Relaxed point defects in BiSc3S6 (Ia-3)

Each is one defect in a periodic cell, named by the atoms that it adds and removes. Nearby atoms may have rearranged, and its site needn't be the most stable one. Unless it was free, the lattice is the bulk crystal's, which may come from another functional.

S in place of one Sc atom (Bi8S49Sc23, charge -2, atomic moments summing to 0.7 μB), relaxed in r2SCAN:
80
Lattice="0 0 -12.2504 0 12.2504 0 12.2504 0 0" pbc="T T T"
Sc 3.127 5.502 -12.214
Sc 9.205 6.705 -12.196
Sc 3.046 11.654 -12.183
S 10.892 10.938 -12.012
Sc 0.313 8.986 -11.764
Sc 6.145 3.114 -11.627
S 4.234 1.379 -10.978
S 10.896 2.111 -11.024
S 8.063 4.755 -10.954
S 2.056 7.402 -10.905
S 1.28 4.231 -10.846
S 7.408 8.012 -10.826
S 4.935 10.386 -10.83
S 10.968 7.434 -10.377
S 1.359 10.912 -10.43
S 9.923 11.412 -10.354
S 7.447 1.321 -10.349
S 4.783 4.889 -10.336
Sc 5.588 0.036 -9.175
Sc 6.708 6.108 -9.189
Bi 3.041 9.279 -9.16
Bi 3.009 2.985 -9.096
Bi 9.264 2.961 -9.109
Sc 0.607 6.097 -9.146
Bi 9.27 9.114 -8.956
S 1.402 1.226 -7.969
S 10.892 4.898 -7.996
S 4.782 7.399 -7.993
S 7.535 11.019 -7.967
S 4.94 1.882 -7.465
S 7.374 4.264 -7.469
S 1.251 8.017 -7.488
S 1.896 4.773 -7.326
S 7.977 7.474 -7.287
S 10.939 10.291 -7.309
S 4.278 10.905 -7.332
S 10.351 1.482 -7.135
Sc 0.011 3.009 -6.692
Sc 6.124 9.223 -6.674
Sc 3.035 0.617 -6.154
Sc 9.217 5.535 -6.103
Sc 3.093 6.71 -6.15
Sc 9.24 11.723 -6.092
Sc 6.127 3.099 -5.528
Sc 12.221 9.191 -5.51
S 1.879 10.894 -4.901
S 7.944 1.394 -4.823
S 4.233 4.759 -4.842
S 10.362 7.487 -4.828
S 4.946 7.98 -4.756
S 1.25 1.899 -4.704
S 11.045 4.266 -4.726
S 7.371 10.398 -4.71
S 7.489 4.952 -4.255
S 1.418 7.365 -4.252
S 4.729 1.255 -4.218
S 10.891 11.014 -4.147
Sc 0.593 0.025 -3.061
Bi 9.175 3.114 -3.072
Sc 11.718 6.131 -3.062
Bi 3.122 9.212 -3.118
Sc 6.672 0.031 -3.019
Bi 3.059 3.05 -3.016
Sc 5.557 6.135 -3.033
Bi 9.173 9.203 -3.024
S 10.894 1.348 -1.99
S 1.41 4.929 -1.839
S 7.505 7.36 -1.827
S 4.762 11.007 -1.83
S 7.347 1.924 -1.363
S 4.924 4.253 -1.361
S 11.052 7.98 -1.381
S 1.311 10.336 -1.447
S 10.369 4.814 -1.271
S 1.858 1.357 -1.196
S 4.24 7.514 -1.232
S 7.972 10.899 -1.193
Sc 12.215 3.108 -0.575
Sc 6.138 9.17 -0.516
Sc 9.226 0.705 -0.033

S in place of one Sc atom (Bi8S49Sc23, charge -4, atomic moments summing to 0.7 μB), relaxed in r2SCAN:
80
Lattice="0 0 -12.2504 0 12.2504 0 12.2504 0 0" pbc="T T T"
Sc 9.253 0.444 -12.17
Sc 3.126 5.504 -12.208
S 10.311 10.352 -12.228
Sc 3.007 11.642 -12.206
Sc 9.228 6.66 -12.115
Sc 0.155 9.063 -11.754
Sc 6.18 3.156 -11.658
S 10.683 2.327 -11.134
S 4.186 1.395 -11.012
S 1.97 7.394 -10.951
S 1.262 4.205 -10.867
S 8.109 4.739 -10.9
S 4.906 10.394 -10.877
S 7.429 8.077 -10.847
S 7.334 1.289 -10.403
S 4.81 4.93 -10.36
S 1.333 10.92 -10.436
S 10.908 7.485 -10.255
S 10.392 0.151 -9.933
Bi 9.386 9.705 -9.377
Sc 5.518 0.038 -9.194
Sc 0.545 6.103 -9.152
Sc 6.811 6.173 -9.183
Bi 3.025 9.258 -9.216
Bi 3.034 3.005 -9.12
Bi 9.266 2.562 -8.9
S 1.404 1.26 -8.001
S 10.869 4.782 -8.049
S 4.852 7.403 -7.987
S 7.509 11.118 -7.934
S 4.935 1.891 -7.481
S 7.405 4.286 -7.455
S 8.182 7.621 -7.501
S 1.255 8.02 -7.516
S 1.921 4.808 -7.352
S 10.88 10.25 -7.29
S 4.286 10.869 -7.344
S 10.443 1.467 -6.748
Sc 0.044 3.054 -6.672
Sc 6.27 9.185 -6.672
Sc 3.024 0.593 -6.198
Sc 9.235 5.648 -6.158
Sc 3.129 6.728 -6.182
Sc 9.213 11.628 -5.988
Sc 6.153 3.12 -5.541
Sc 12.151 9.11 -5.517
S 7.86 1.339 -4.866
S 4.273 4.785 -4.853
S 1.849 10.864 -4.942
S 11.025 4.275 -4.783
S 4.964 7.996 -4.763
S 1.269 1.898 -4.705
S 10.283 7.534 -4.707
S 7.462 10.287 -4.612
S 4.687 1.255 -4.277
S 1.397 7.29 -4.335
S 7.547 4.915 -4.23
S 10.924 10.971 -4.111
Sc 11.73 6.041 -3.167
Sc 6.587 0.004 -3.107
Bi 9.195 3.008 -3.057
Bi 3.052 9.193 -3.14
Sc 0.615 12.245 -3.073
Bi 3.083 3.062 -3.049
Sc 5.629 6.158 -3.049
Bi 9.44 9.358 -2.478
S 10.928 1.22 -1.903
S 1.43 4.898 -1.865
S 4.623 10.984 -1.91
S 7.569 7.374 -1.788
S 1.276 10.331 -1.453
S 7.391 1.908 -1.373
S 4.942 4.27 -1.381
S 10.353 4.702 -1.311
S 4.224 7.483 -1.268
S 11.281 7.667 -1.343
S 1.896 1.363 -1.237
S 7.637 11.024 -1.186
Sc 0.018 3.09 -0.637
Sc 6.083 9.125 -0.545

S in place of one Bi atom (Bi7S49Sc24, charge +1), relaxed in r2SCAN:
80
Lattice="0 0 -12.2504 0 12.2504 0 12.2504 0 0" pbc="T T T"
Sc 3.118 5.498 -12.199
Sc 3.017 11.703 -12.236
Sc 12.222 9.158 -11.69
Sc 6.067 2.996 -11.634
S 7.894 4.733 -11.012
S 1.883 7.46 -11.032
S 10.372 10.887 -11.024
S 10.981 1.888 -10.904
S 7.329 7.985 -10.855
S 4.88 10.464 -10.863
S 4.045 1.475 -10.788
S 1.476 4.038 -10.78
S 7.464 1.225 -10.374
S 10.87 7.33 -10.385
S 1.356 10.974 -10.369
S 4.642 4.638 -10.161
Sc 0.626 6.065 -9.258
Sc 11.71 0.019 -9.242
S 3.066 3.077 -9.191
Bi 9.191 3.065 -9.196
Bi 3.061 9.188 -9.19
Bi 9.189 9.186 -9.194
Sc 5.502 0.056 -9.143
Sc 6.675 6.107 -9.138
S 1.482 1.47 -8.214
S 10.926 4.896 -8.011
S 4.774 7.397 -8.021
S 7.51 11.039 -8.006
S 4.642 2.094 -7.618
S 2.099 4.636 -7.621
S 7.403 4.234 -7.485
S 1.247 7.889 -7.523
S 11.052 10.386 -7.533
S 10.472 1.392 -7.38
S 8.009 7.487 -7.36
S 4.247 10.92 -7.359
Sc 0.06 3.11 -6.759
Sc 6.155 9.216 -6.702
Sc 3.005 0.623 -6.189
Sc 9.22 5.553 -6.102
Sc 3.121 6.671 -6.147
Sc 9.214 11.699 -6.14
Sc 6.108 3.113 -5.588
Sc 0.011 9.16 -5.583
S 7.99 1.401 -4.929
S 4.237 4.769 -4.858
S 10.391 7.492 -4.875
S 1.875 10.864 -4.923
S 1.229 1.882 -4.798
S 4.896 8.007 -4.769
S 7.384 10.386 -4.764
S 11.044 4.247 -4.749
S 4.736 1.247 -4.357
S 7.49 4.892 -4.251
S 1.405 7.326 -4.268
S 10.883 10.991 -4.27
Sc 6.677 0.006 -3.096
Bi 3.064 3.06 -3.066
Bi 9.191 3.061 -3.066
Bi 3.063 9.187 -3.068
Bi 9.189 9.186 -3.067
Sc 0.571 12.221 -3.098
Sc 11.704 6.114 -3.046
Sc 5.558 6.153 -3.041
S 10.89 1.229 -1.889
S 7.496 7.379 -1.869
S 4.727 11.046 -1.869
S 1.395 4.879 -1.784
S 7.335 1.87 -1.391
S 10.997 7.984 -1.378
S 1.233 10.368 -1.371
S 1.892 1.352 -1.282
S 4.9 4.244 -1.338
S 7.989 10.879 -1.263
S 10.391 4.723 -1.207
S 4.253 7.506 -1.215
Sc 0.022 3.009 -0.555
Sc 6.119 9.21 -0.557
Sc 9.162 0.567 -0.036
Sc 9.163 6.673 0

Sc in place of one S atom (Bi8S47Sc25, charge +1, atomic moments summing to 1.3 μB), loosely relaxed in r2SCAN:
80
Lattice="0 0 -12.2504 0 12.2504 0 12.2504 0 0" pbc="T T T"
Sc 3.044 5.522 -12.184
Sc 6.093 3.097 -11.679
Sc 12.218 9.25 -11.702
S 4.23 1.375 -10.973
S 8.006 4.762 -11.027
S 1.868 7.538 -10.996
S 4.781 10.256 -10.954
S 10.344 10.9 -11.031
S 10.976 1.907 -10.888
S 1.264 4.235 -10.866
S 7.349 8.037 -10.898
S 7.507 1.285 -10.424
S 10.868 7.374 -10.42
S 1.343 11.047 -10.402
S 4.73 4.847 -10.329
Sc 5.607 12.107 -9.495
Sc 6.642 6.131 -9.256
Sc 11.676 0.031 -9.232
Bi 9.206 3.075 -9.204
Sc 0.59 6.041 -9.233
Bi 9.25 9.138 -9.213
Bi 2.966 9.16 -9.192
Bi 3.47 2.831 -8.735
S 7.537 11.102 -8.056
S 1.382 1.283 -8.029
S 10.86 4.915 -8.017
S 4.698 7.403 -8.047
S 11.06 10.378 -7.552
S 7.275 4.231 -7.532
S 1.181 7.955 -7.513
S 10.428 1.407 -7.386
S 1.921 4.732 -7.374
S 7.969 7.491 -7.415
S 4.274 11.115 -7.429
Sc 0.028 3.121 -6.716
Sc 6.108 9.162 -6.742
Sc 6.183 0.122 -6.28
Sc 9.149 5.573 -6.16
Sc 3.024 6.707 -6.155
Sc 9.311 11.715 -6.164
Sc 2.766 0.536 -6.079
Sc 12.211 9.168 -5.58
Sc 6.161 3.28 -5.506
S 7.99 1.447 -5.004
S 4.205 4.804 -4.855
S 10.33 7.526 -4.921
S 1.816 10.851 -4.877
S 10.996 4.301 -4.786
S 4.865 8.028 -4.785
S 7.25 10.499 -4.836
S 1.12 1.921 -4.689
S 4.713 1.253 -4.525
S 1.357 7.383 -4.258
S 7.526 4.975 -4.212
S 10.863 11.006 -4.24
Bi 3.009 3.116 -3.05
Sc 5.521 6.168 -3.059
Sc 11.66 6.163 -3.125
Bi 9.173 9.222 -3.063
Sc 0.529 0.015 -3.028
Sc 6.658 0.058 -3.045
Bi 9.232 3.12 -3.033
Bi 3.064 9.179 -3.05
S 10.87 1.279 -1.863
S 1.388 4.892 -1.917
S 7.471 7.391 -1.893
S 4.716 11.076 -1.907
S 7.35 1.936 -1.415
S 4.861 4.274 -1.373
S 10.944 8.06 -1.422
S 1.228 10.377 -1.383
S 10.38 4.789 -1.273
S 7.978 10.905 -1.263
S 1.861 1.393 -1.242
S 4.219 7.513 -1.243
Sc 6.108 9.2 -0.621
Sc 0.043 3.123 -0.516
Sc 9.164 0.604 -0.033
Sc 9.132 6.717 -0.018
Sc 3.026 11.719 -0.01

Sc in place of one S atom (Bi8S47Sc25, charge +3), loosely relaxed in r2SCAN:
80
Lattice="0 0 -12.2504 0 12.2504 0 12.2504 0 0" pbc="T T T"
Sc 3.047 5.531 -12.186
Sc 6.086 3.104 -11.675
Sc 12.221 9.256 -11.713
S 4.209 1.393 -10.978
S 8.009 4.754 -11.017
S 1.865 7.549 -10.992
S 4.782 10.266 -10.955
S 10.351 10.91 -11.041
S 10.964 1.921 -10.876
S 1.274 4.239 -10.859
S 7.337 8.032 -10.912
S 7.498 1.266 -10.436
S 10.858 7.392 -10.416
S 1.337 11.059 -10.412
S 4.733 4.858 -10.331
Sc 5.59 12.125 -9.56
Sc 6.643 6.14 -9.265
Bi 9.234 9.147 -9.27
Sc 11.677 0.043 -9.234
Bi 9.198 3.082 -9.206
Sc 0.584 6.045 -9.23
Bi 2.92 9.174 -9.205
Bi 3.469 2.869 -8.767
S 4.679 7.4 -8.072
S 1.388 1.296 -8.043
S 10.852 4.907 -8.025
S 7.524 11.16 -7.998
S 11.057 10.366 -7.572
S 7.262 4.262 -7.519
S 1.174 7.962 -7.515
S 10.436 1.406 -7.368
S 1.918 4.742 -7.375
S 7.984 7.508 -7.413
S 4.323 11.121 -7.397
Sc 0.038 3.131 -6.715
Sc 6.09 9.028 -6.745
Sc 6.186 0.035 -6.19
Sc 9.165 5.57 -6.159
Sc 3.015 6.71 -6.162
Sc 9.426 11.713 -6.174
Sc 2.732 0.535 -6.091
Sc 12.216 9.165 -5.585
Sc 6.155 3.378 -5.501
S 7.937 1.433 -5.058
S 10.344 7.515 -4.925
S 1.807 10.851 -4.893
S 11.004 4.296 -4.787
S 4.192 4.801 -4.847
S 4.876 8.006 -4.792
S 7.203 10.494 -4.809
S 1.127 1.922 -4.689
S 4.727 1.248 -4.58
S 1.367 7.39 -4.255
S 7.536 4.978 -4.2
S 10.852 11.009 -4.234
Sc 11.675 6.149 -3.127
Bi 3.05 9.176 -3.057
Bi 9.191 9.162 -3.064
Sc 0.538 0.02 -3.028
Bi 3.001 3.112 -3.026
Bi 9.27 3.115 -3.032
Sc 5.519 6.163 -3.038
Sc 6.675 0.035 -2.907
S 10.878 1.272 -1.857
S 1.395 4.887 -1.915
S 7.471 7.38 -1.889
S 4.715 11.1 -1.906
S 7.351 1.943 -1.419
S 4.863 4.275 -1.366
S 10.949 8.044 -1.424
S 1.239 10.368 -1.397
S 10.377 4.777 -1.282
S 8.001 10.881 -1.254
S 1.856 1.392 -1.236
S 4.209 7.526 -1.248
Sc 6.101 9.196 -0.63
Sc 0.047 3.123 -0.505
Sc 9.175 0.604 -0.032
Sc 9.132 6.704 -0.018
Sc 3.015 11.726 -0.015

Sc in place of one S atom (Bi8S47Sc25, charge +5), relaxed in r2SCAN:
80
Lattice="0 0 -12.2504 0 12.2504 0 12.2504 0 0" pbc="T T T"
Sc 6.146 3.133 -11.738
Sc 0.011 9.287 -11.684
S 4.236 1.484 -11.042
S 1.894 7.563 -10.983
S 7.424 8.182 -10.976
S 10.368 10.931 -10.973
S 8.026 4.796 -10.921
S 4.855 10.379 -10.916
S 10.882 2.023 -10.778
S 1.341 4.251 -10.816
S 7.535 1.233 -10.534
S 4.771 4.947 -10.432
S 10.9 7.394 -10.411
S 1.359 11.117 -10.398
Sc 5.616 0.061 -9.465
Sc 6.599 6.408 -9.509
Sc 11.689 0.042 -9.174
Bi 3.113 3.167 -9.167
Sc 0.578 6.165 -9.154
Bi 9.308 9.138 -9.205
Bi 2.985 9.25 -9.235
Bi 9.117 3.007 -9.146
S 4.701 7.428 -8.096
S 1.425 1.334 -8.028
S 10.835 4.851 -8.04
S 7.54 11.078 -7.99
S 5.707 2.17 -7.696
S 7.953 7.245 -7.498
S 1.229 8.038 -7.502
S 11.092 10.38 -7.528
S 10.439 1.396 -7.319
S 1.868 4.805 -7.348
S 4.311 11.113 -7.349
Sc 0.03 3.121 -6.69
Sc 6.171 8.993 -6.742
Sc 6.185 0.069 -6.247
Sc 3.048 6.742 -6.151
Sc 9.41 11.684 -6.124
Sc 2.724 0.512 -6.031
Sc 9.5 5.719 -6.047
Sc 0.037 9.217 -5.551
Sc 6.023 3.16 -5.44
S 7.957 1.411 -4.971
S 4.189 4.766 -4.868
S 10.409 7.62 -4.863
S 4.908 8.008 -4.807
S 7.257 10.48 -4.807
S 1.832 10.869 -4.839
S 1.138 1.919 -4.672
S 11.156 4.351 -4.706
S 7.559 4.97 -4.556
S 4.697 1.156 -4.438
S 1.417 7.398 -4.243
S 10.878 11.039 -4.196
Bi 9.244 3.184 -3.082
Sc 5.595 6.157 -3.127
Sc 0.545 0.035 -2.993
Bi 2.983 3.13 -2.993
Sc 11.734 6.217 -3.044
Bi 3.084 9.193 -3.042
Bi 9.186 9.231 -2.999
Sc 6.703 0.04 -2.929
S 10.882 1.347 -1.863
S 7.507 7.359 -1.915
S 4.739 11.108 -1.89
S 1.388 4.907 -1.839
S 7.401 1.978 -1.452
S 4.917 4.299 -1.43
S 10.971 8.096 -1.382
S 1.283 10.382 -1.379
S 10.368 4.8 -1.262
S 4.268 7.529 -1.288
S 1.831 1.426 -1.182
S 8.014 10.91 -1.232
Sc 6.09 9.246 -0.65
Sc 0.003 3.118 -0.513
Sc 9.213 0.604 -0.065
Sc 3.119 5.615 -0.012
Sc 9.177 6.721 -0.037
Sc 3.052 11.747 -0.004

Sc in place of one S atom (Bi8S47Sc25, charge +2, atomic moments summing to 0.7 μB), loosely relaxed in r2SCAN:
80
Lattice="0 0 -12.2504 0 12.2504 0 12.2504 0 0" pbc="T T T"
Sc 3.049 5.526 -12.181
Sc 6.091 3.101 -11.669
Sc 12.221 9.248 -11.714
S 4.218 1.38 -10.975
S 8.009 4.758 -11.024
S 1.867 7.54 -10.994
S 4.77 10.254 -10.967
S 10.351 10.903 -11.039
S 10.97 1.912 -10.881
S 1.274 4.232 -10.862
S 7.345 8.04 -10.906
S 7.502 1.269 -10.422
S 10.867 7.377 -10.423
S 1.338 11.049 -10.408
S 4.733 4.848 -10.321
Sc 5.598 12.101 -9.539
Sc 6.647 6.135 -9.27
Sc 11.676 0.035 -9.228
Bi 9.21 3.074 -9.2
Sc 0.591 6.037 -9.231
Bi 9.262 9.144 -9.243
Bi 2.94 9.165 -9.198
Bi 3.47 2.838 -8.742
S 4.685 7.39 -8.062
S 1.39 1.277 -8.026
S 10.86 4.908 -8.021
S 7.506 11.093 -8.048
S 11.05 10.379 -7.56
S 7.273 4.252 -7.518
S 1.175 7.955 -7.515
S 10.424 1.404 -7.38
S 1.919 4.729 -7.37
S 7.981 7.503 -7.414
S 4.31 11.106 -7.403
Sc 6.093 9.061 -6.752
Sc 0.031 3.114 -6.714
Sc 6.202 0.096 -6.266
Sc 9.169 5.575 -6.161
Sc 3.013 6.704 -6.157
Sc 9.305 11.715 -6.173
Sc 2.779 0.534 -6.079
Sc 12.212 9.178 -5.589
Sc 6.175 3.368 -5.479
S 7.958 1.46 -5.022
S 10.344 7.521 -4.928
S 1.812 10.855 -4.886
S 11.003 4.299 -4.784
S 4.196 4.8 -4.842
S 4.867 8.007 -4.792
S 7.203 10.5 -4.822
S 1.133 1.92 -4.688
S 4.75 1.257 -4.553
S 1.362 7.392 -4.256
S 7.543 5.005 -4.199
S 10.847 11.012 -4.247
Sc 11.67 6.159 -3.125
Bi 3.056 9.182 -3.059
Bi 9.187 9.195 -3.076
Sc 0.521 0.015 -3.034
Sc 6.66 0.06 -2.966
Bi 3.004 3.109 -3.03
Bi 9.252 3.131 -3.027
Sc 5.518 6.168 -3.037
S 10.868 1.282 -1.862
S 1.395 4.889 -1.915
S 7.47 7.391 -1.893
S 4.714 11.099 -1.91
S 7.354 1.942 -1.407
S 4.865 4.275 -1.361
S 10.94 8.057 -1.428
S 1.233 10.37 -1.395
S 10.383 4.789 -1.273
S 7.993 10.898 -1.271
S 1.848 1.39 -1.238
S 4.213 7.524 -1.245
Sc 6.108 9.2 -0.632
Sc 0.043 3.125 -0.508
Sc 9.169 0.603 -0.031
Sc 9.127 6.715 -0.019
Sc 3.015 11.723 -0.014

Sc in place of one S atom (Bi8S47Sc25, charge +4, atomic moments summing to 0.7 μB), relaxed in r2SCAN:
80
Lattice="0 0 -12.2504 0 12.2504 0 12.2504 0 0" pbc="T T T"
Sc 3.054 11.741 -12.249
Sc 6.147 3.131 -11.741
Sc 0.013 9.288 -11.675
S 4.241 1.478 -11.064
S 1.895 7.558 -10.987
S 7.43 8.178 -10.968
S 10.37 10.931 -10.973
S 8.028 4.799 -10.923
S 4.86 10.387 -10.904
S 10.89 2.022 -10.784
S 1.329 4.254 -10.829
S 7.537 1.247 -10.531
S 4.769 4.944 -10.437
S 10.9 7.397 -10.402
S 1.367 11.106 -10.386
Sc 6.6 6.408 -9.494
Sc 5.615 0.09 -9.408
Sc 11.69 0.035 -9.178
Bi 3.12 3.145 -9.186
Sc 0.582 6.163 -9.157
Bi 9.292 9.139 -9.178
Bi 3.015 9.23 -9.225
Bi 9.122 3.008 -9.149
S 4.714 7.422 -8.084
S 1.425 1.329 -8.035
S 10.842 4.855 -8.039
S 7.561 11.095 -8.003
S 5.599 2.149 -7.718
S 7.951 7.26 -7.495
S 1.235 8.032 -7.498
S 11.094 10.38 -7.52
S 1.881 4.796 -7.36
S 4.298 11.07 -7.35
S 10.446 1.395 -7.326
Sc 0.036 3.122 -6.696
Sc 6.158 9.107 -6.745
Sc 6.172 0.094 -6.22
Sc 2.747 0.51 -6.05
Sc 9.481 5.723 -6.053
Sc 3.063 6.736 -6.148
Sc 9.394 11.686 -6.115
Sc 6.022 3.101 -5.456
Sc 0.037 9.213 -5.547
S 7.982 1.407 -4.959
S 4.193 4.776 -4.866
S 10.4 7.621 -4.86
S 4.901 8.027 -4.801
S 7.292 10.468 -4.801
S 1.835 10.873 -4.84
S 1.148 1.915 -4.685
S 11.149 4.349 -4.714
S 7.547 4.975 -4.573
S 4.682 1.147 -4.405
S 1.41 7.392 -4.245
S 10.889 11.032 -4.195
Bi 9.218 3.191 -3.098
Sc 5.595 6.163 -3.144
Sc 0.548 0.038 -2.993
Sc 6.709 0.031 -2.953
Bi 2.999 3.133 -3.013
Sc 11.726 6.215 -3.048
Bi 3.087 9.189 -3.045
Bi 9.182 9.241 -2.989
S 10.874 1.351 -1.873
S 1.386 4.906 -1.851
S 7.508 7.362 -1.909
S 4.741 11.09 -1.888
S 7.398 1.973 -1.455
S 4.918 4.303 -1.432
S 10.981 8.093 -1.378
S 1.275 10.389 -1.373
S 10.365 4.8 -1.263
S 4.27 7.527 -1.285
S 1.832 1.427 -1.188
S 8.01 10.91 -1.219
Sc 6.085 9.246 -0.633
Sc 0.002 3.118 -0.525
Sc 9.214 0.606 -0.06
Sc 3.111 5.611 -0.015
Sc 9.187 6.725 -0.034

Bi in place of one S atom (Bi9S47Sc24, charge -1), loosely relaxed in r2SCAN:
80
Lattice="0 0 -12.2504 0 12.2504 0 12.2504 0 0" pbc="T T T"
Sc 3.019 5.553 -12.247
Sc 9.179 6.701 -12.223
Sc 6.109 3.046 -11.676
Sc 12.234 9.189 -11.681
S 4.29 1.297 -11.145
S 7.988 4.745 -10.991
S 1.85 7.51 -11.034
S 10.37 10.881 -11.021
S 10.994 1.904 -10.865
S 1.167 4.295 -10.931
S 7.362 8.01 -10.86
S 4.77 10.203 -10.95
S 7.559 1.194 -10.465
S 4.724 4.901 -10.399
S 10.869 7.356 -10.374
S 1.356 11.011 -10.379
Sc 5.631 12.076 -9.444
Sc 11.667 0.02 -9.198
Bi 3.154 2.978 -9.167
Bi 9.156 3.058 -9.16
Sc 0.566 6.081 -9.24
Sc 6.685 6.124 -9.167
Bi 9.195 9.184 -9.173
Bi 2.99 9.163 -9.134
S 1.34 1.198 -7.981
S 10.883 4.866 -8.012
S 4.73 7.352 -7.999
S 7.524 11.002 -8.026
Bi 5.216 1.852 -7.533
S 1.185 7.943 -7.488
S 11.019 10.388 -7.496
S 7.407 4.352 -7.418
S 1.917 4.711 -7.416
S 7.996 7.538 -7.359
S 4.253 10.851 -7.438
S 10.365 1.384 -7.35
Sc 0.025 3.056 -6.707
Sc 6.093 9.209 -6.712
Sc 2.997 0.525 -6.122
Sc 9.225 5.601 -6.124
Sc 3.054 6.666 -6.136
Sc 9.181 11.692 -6.132
Sc 12.243 9.185 -5.554
Sc 6.205 3.196 -5.307
S 10.375 7.538 -4.878
S 1.877 10.835 -4.888
S 8.036 1.398 -4.85
S 11.047 4.275 -4.757
S 4.239 4.787 -4.823
S 4.879 8.007 -4.759
S 7.346 10.404 -4.763
S 1.223 1.874 -4.731
S 1.367 7.351 -4.259
S 4.75 1.253 -4.198
S 7.593 5.014 -4.161
S 10.866 11.022 -4.25
Sc 6.682 0.034 -3.054
Sc 11.677 6.137 -3.055
Bi 3.057 9.16 -3.064
Bi 9.166 9.218 -3.061
Sc 0.572 12.243 -3.072
Bi 3.067 3.037 -3.034
Bi 9.241 3.071 -3.046
Sc 5.55 6.153 -3.035
S 10.902 1.253 -1.887
S 1.374 4.893 -1.911
S 7.499 7.381 -1.855
S 4.748 10.988 -1.896
S 7.381 1.913 -1.4
S 4.888 4.25 -1.373
S 10.981 8.018 -1.374
S 1.212 10.352 -1.394
S 1.848 1.358 -1.24
S 10.381 4.772 -1.216
S 4.233 7.49 -1.239
S 7.984 10.887 -1.231
Sc 0.013 3.106 -0.559
Sc 6.119 9.166 -0.589
Sc 9.224 0.572 -0.033
Sc 3.038 11.645 -0.032
